Relaxed structures: NaCdF3

A uniaxial stress strained NaCdF3 along [11-20]. Positive strain is tensile. The atoms and the rest of the lattice relaxed, so that the only stress is the imposed one.

NaCdF3 (R3c), relaxed in HSE06 (VASP):
{"group": "R3c", "cell": {"a": 5.768, "c": 15.223}, "sites": [["Cd", "6a", 0, 0, 0.292], ["F", "18b", 0.0167, 0.3046, 0.8921], ["Na", "6a", 0, 0, 0.0027]]}

NaCdF3 (R3c), relaxed in PBEsol (VASP):
{"group": "R3c", "cell": {"a": 5.754, "c": 15.07}, "sites": [["Cd", "6a", 0, 0, 0.2916], ["F", "18b", 0.0166, 0.3039, 0.8921], ["Na", "6a", 0, 0, 0.0031]]}

NaCdF3 (R3c), -2% uniaxial strain along [11-20], relaxed in HSE06 (VASP):
{"group": "Cc", "cell": {"a": 10.065, "b": 5.652, "c": 6.123, "beta": 123.31}, "sites": [["Cd", "4a", 0.0416, 0.2511, 0.8777], ["F", "4a", 0.1342, 0.4497, 0.6764], ["F", "4a", 0.2941, 0.1155, 0.1771], ["F", "4a", 0.4981, 0.4079, 0.6764], ["Na", "4a", 0.2528, 0.2511, 0.5051]]}

NaCdF3 (R3c), -2% uniaxial strain along [11-20], relaxed in PBEsol (VASP):
{"group": "Cc", "cell": {"a": 10.04, "b": 5.639, "c": 6.078, "beta": 123.52}, "sites": [["Cd", "4a", 0.0411, 0.2511, 0.8762], ["F", "4a", 0.1342, 0.4501, 0.6763], ["F", "4a", 0.2937, 0.1161, 0.1771], ["F", "4a", 0.4985, 0.4074, 0.6765], ["Na", "4a", 0.2533, 0.251, 0.5065]]}

NaCdF3 (R3c), -2% uniaxial strain along [11-20], relaxed in r2SCAN (VASP):
{"group": "Cc", "cell": {"a": 10.001, "b": 5.609, "c": 6.052, "beta": 123.58}, "sites": [["Cd", "4a", 0.0403, 0.2513, 0.8738], ["F", "4a", 0.1384, 0.4495, 0.6787], ["F", "4a", 0.2929, 0.1109, 0.1792], ["F", "4a", 0.4975, 0.4023, 0.6784], ["Na", "4a", 0.2518, 0.2511, 0.5027]]}

NaCdF3 (R3c), -1% uniaxial strain along [11-20], relaxed in HSE06 (VASP):
{"group": "Cc", "cell": {"a": 10.024, "b": 5.71, "c": 6.097, "beta": 123.28}, "sites": [["Cd", "4a", 0.0419, 0.2505, 0.8769], ["F", "4a", 0.1341, 0.4519, 0.6765], ["F", "4a", 0.2943, 0.1147, 0.1768], ["F", "4a", 0.498, 0.4092, 0.6763], ["Na", "4a", 0.2526, 0.2505, 0.5062]]}

NaCdF3 (R3c), -1% uniaxial strain along [11-20], relaxed in PBEsol (VASP):
{"group": "Cc", "cell": {"a": 10.002, "b": 5.696, "c": 6.051, "beta": 123.5}, "sites": [["Cd", "4a", 0.0414, 0.2505, 0.8755], ["F", "4a", 0.134, 0.4524, 0.6763], ["F", "4a", 0.2939, 0.1153, 0.1767], ["F", "4a", 0.4985, 0.4088, 0.6764], ["Na", "4a", 0.2532, 0.2505, 0.5079]]}

NaCdF3 (R3c), -1% uniaxial strain along [11-20], relaxed in r2SCAN (VASP):
{"group": "Cc", "cell": {"a": 9.957, "b": 5.666, "c": 6.026, "beta": 123.52}, "sites": [["Cd", "4a", 0.0406, 0.2507, 0.8733], ["F", "4a", 0.1382, 0.4516, 0.6786], ["F", "4a", 0.2931, 0.1099, 0.1791], ["F", "4a", 0.4974, 0.4039, 0.6786], ["Na", "4a", 0.2516, 0.2506, 0.5031]]}

NaCdF3 (R3c), +1% uniaxial strain along [11-20], relaxed in HSE06 (VASP):
{"group": "Cc", "cell": {"a": 9.958, "b": 5.825, "c": 6.044, "beta": 123.26}, "sites": [["Cd", "4a", 0.0422, 0.2495, 0.8754], ["F", "4a", 0.1334, 0.4554, 0.676], ["F", "4a", 0.2945, 0.114, 0.1758], ["F", "4a", 0.4981, 0.4118, 0.6762], ["Na", "4a", 0.2526, 0.2495, 0.5093]]}

NaCdF3 (R3c), +1% uniaxial strain along [11-20], relaxed in PBEsol (VASP):
{"group": "Cc", "cell": {"a": 9.931, "b": 5.811, "c": 5.996, "beta": 123.44}, "sites": [["Cd", "4a", 0.0418, 0.2495, 0.874], ["F", "4a", 0.1335, 0.4563, 0.6761], ["F", "4a", 0.2942, 0.1142, 0.1757], ["F", "4a", 0.4984, 0.4115, 0.6762], ["Na", "4a", 0.2531, 0.2495, 0.5107]]}

NaCdF3 (R3c), +1% uniaxial strain along [11-20], relaxed in r2SCAN (VASP):
{"group": "Cc", "cell": {"a": 9.878, "b": 5.78, "c": 5.969, "beta": 123.39}, "sites": [["Cd", "4a", 0.0411, 0.2494, 0.8718], ["F", "4a", 0.138, 0.4561, 0.6788], ["F", "4a", 0.2935, 0.1087, 0.1782], ["F", "4a", 0.4972, 0.4063, 0.6788], ["Na", "4a", 0.251, 0.2492, 0.5051]]}

NaCdF3 (R3c), +2% uniaxial strain along [11-20], relaxed in HSE06 (VASP):
{"group": "Cc", "cell": {"a": 9.924, "b": 5.883, "c": 6.019, "beta": 123.19}, "sites": [["Cd", "4a", 0.0425, 0.249, 0.875], ["F", "4a", 0.133, 0.457, 0.6757], ["F", "4a", 0.2946, 0.114, 0.1748], ["F", "4a", 0.4981, 0.413, 0.6764], ["Na", "4a", 0.2526, 0.2491, 0.5107]]}

NaCdF3 (R3c), +2% uniaxial strain along [11-20], relaxed in PBEsol (VASP):
{"group": "Cc", "cell": {"a": 9.897, "b": 5.869, "c": 5.968, "beta": 123.39}, "sites": [["Cd", "4a", 0.042, 0.249, 0.8733], ["F", "4a", 0.1331, 0.458, 0.676], ["F", "4a", 0.2943, 0.1139, 0.175], ["F", "4a", 0.4985, 0.4127, 0.6763], ["Na", "4a", 0.253, 0.2491, 0.5121]]}

NaCdF3 (R3c), +2% uniaxial strain along [11-20], relaxed in r2SCAN (VASP):
{"group": "Cc", "cell": {"a": 9.849, "b": 5.838, "c": 5.941, "beta": 123.38}, "sites": [["Cd", "4a", 0.0413, 0.2488, 0.871], ["F", "4a", 0.1377, 0.4579, 0.6786], ["F", "4a", 0.2937, 0.1084, 0.1776], ["F", "4a", 0.4973, 0.4075, 0.679], ["Na", "4a", 0.2509, 0.2492, 0.5065]]}

NaCdF3 (R3c), +2% uniaxial strain along [11-20], other dimensions held, relaxed in HSE06 (VASP):
{"group": "Cc", "cell": {"a": 9.99, "b": 5.883, "c": 6.07, "beta": 123.27}, "sites": [["Cd", "4a", 0.0428, 0.2493, 0.8765], ["F", "4a", 0.1319, 0.4564, 0.6754], ["F", "4a", 0.2949, 0.1159, 0.175], ["F", "4a", 0.4988, 0.4141, 0.6756], ["Na", "4a", 0.2526, 0.2494, 0.5102]]}

NaCdF3 (R3c), +2% uniaxial strain along [11-20], other dimensions held, relaxed in PBEsol (VASP):
{"group": "Cc", "cell": {"a": 9.966, "b": 5.869, "c": 6.023, "beta": 123.47}, "sites": [["Cd", "4a", 0.0424, 0.2493, 0.8752], ["F", "4a", 0.1317, 0.4572, 0.6754], ["F", "4a", 0.2946, 0.116, 0.175], ["F", "4a", 0.499, 0.4141, 0.6752], ["Na", "4a", 0.2532, 0.2494, 0.5119]]}

NaCdF3 (R3c), +2% uniaxial strain along [11-20], other dimensions held, relaxed in r2SCAN (VASP):
{"group": "Cc", "cell": {"a": 9.913, "b": 5.838, "c": 5.997, "beta": 123.43}, "sites": [["Cd", "4a", 0.0418, 0.2492, 0.8732], ["F", "4a", 0.1362, 0.457, 0.678], ["F", "4a", 0.294, 0.1103, 0.1774], ["F", "4a", 0.4978, 0.4091, 0.6777], ["Na", "4a", 0.2511, 0.2497, 0.5064]]}
